Relaxed point defects in ZrPbO4 (P2/c)

Each is one defect in a periodic cell, named by the atoms that it adds and removes. Nearby atoms may have rearranged, and its site needn't be the most stable one. Unless it was free, the lattice is the bulk crystal's, which may come from another functional.

One O vacancy (O63Pb16Zr16), relaxed in r2SCAN:
95
Lattice="9.9984 -5.8836 0.0308 -19.9968 0 -0.0616 -9.9367 11.7671 -10.7492" pbc="T T T"
O -6.322 8.228 -10.374
O -21.41 8.312 -10.431
O -11.33 8.271 -10.35
O -26.118 11.148 -10.354
O -21.138 11.177 -10.375
O -16.079 11.201 -10.405
O -16.445 8.235 -10.306
O -11.073 11.213 -10.269
Zr -27.458 9.85 -9.471
Zr -22.441 9.858 -9.465
Zr -17.35 10.013 -9.533
Pb -14.957 6.947 -9.416
Pb -9.954 6.926 -9.415
Pb -4.921 6.985 -9.394
Zr -12.382 9.941 -9.415
Pb -19.76 7.186 -9.317
O -18.75 5.123 -8.473
O -8.846 5.106 -8.531
O -3.848 5.23 -8.507
O -13.792 5.26 -8.506
O -8.529 8.163 -8.454
O -23.555 8.262 -8.477
O -13.588 8.264 -8.471
O -16.323 3.474 -7.718
O -11.312 3.484 -7.707
O -6.52 3.456 -7.72
O -1.362 3.495 -7.668
O -6.189 6.445 -7.686
O -16.156 6.52 -7.66
O -21.22 6.405 -7.593
O -11.124 6.5 -7.65
Zr -2.478 1.905 -6.753
Pb -19.969 4.818 -6.766
Pb -14.957 4.797 -6.75
Zr -12.442 1.864 -6.749
Zr 2.541 1.907 -6.684
Pb -9.969 4.824 -6.713
Pb -5.002 4.817 -6.738
Zr -7.309 1.877 -6.511
O -13.834 0.632 -5.855
O -8.812 0.675 -5.857
O -3.819 0.642 -5.831
O 1.192 0.628 -5.794
O -18.558 3.518 -5.791
O -13.564 3.526 -5.767
O -8.545 3.49 -5.792
O -3.6 3.531 -5.78
O -11.357 2.333 -5.012
O -1.403 2.344 -5.001
O -16.35 2.359 -5.023
O -11.142 5.242 -4.969
O -6.166 5.236 -4.972
O -16.168 5.3 -5.006
O -6.289 2.371 -4.931
O -21.1 5.21 -4.947
Pb -9.97 1.033 -4.051
Pb -14.956 1.054 -4.07
Zr -12.438 3.93 -4.063
Zr -22.493 3.965 -4.102
Zr -17.46 3.972 -4.069
Pb -4.893 1.019 -4.01
Pb 0 1.07 -4.022
Zr -7.517 4.022 -4.008
O -3.772 -0.655 -3.151
O -13.822 -0.633 -3.168
O -8.789 -0.631 -3.13
O 1.129 -0.647 -3.139
O -8.557 2.333 -3.12
O -18.584 2.366 -3.122
O -13.566 2.351 -3.087
O -3.589 2.381 -3.066
O -11.384 -2.337 -2.347
O -6.365 -2.339 -2.308
O -1.367 -2.344 -2.278
O 3.582 -2.334 -2.282
O -16.161 0.634 -2.323
O -6.111 0.64 -2.274
O -11.127 0.661 -2.26
O -1.173 0.654 -2.268
Zr -7.512 -3.995 -1.365
Pb -9.999 -1.055 -1.374
Pb -4.93 -1.054 -1.391
Pb -15.009 -1.036 -1.384
Zr -2.477 -3.963 -1.32
Zr 2.515 -3.982 -1.342
Zr 7.529 -3.956 -1.284
Pb -0.008 -1.015 -1.285
O -18.779 0.591 -0.6
O -3.864 -5.207 -0.454
O 1.21 -5.294 -0.401
O 6.183 -5.252 -0.413
O -8.616 -2.361 -0.374
O 1.395 -2.393 -0.386
O -13.647 -2.327 -0.424
O -3.584 -2.335 -0.378
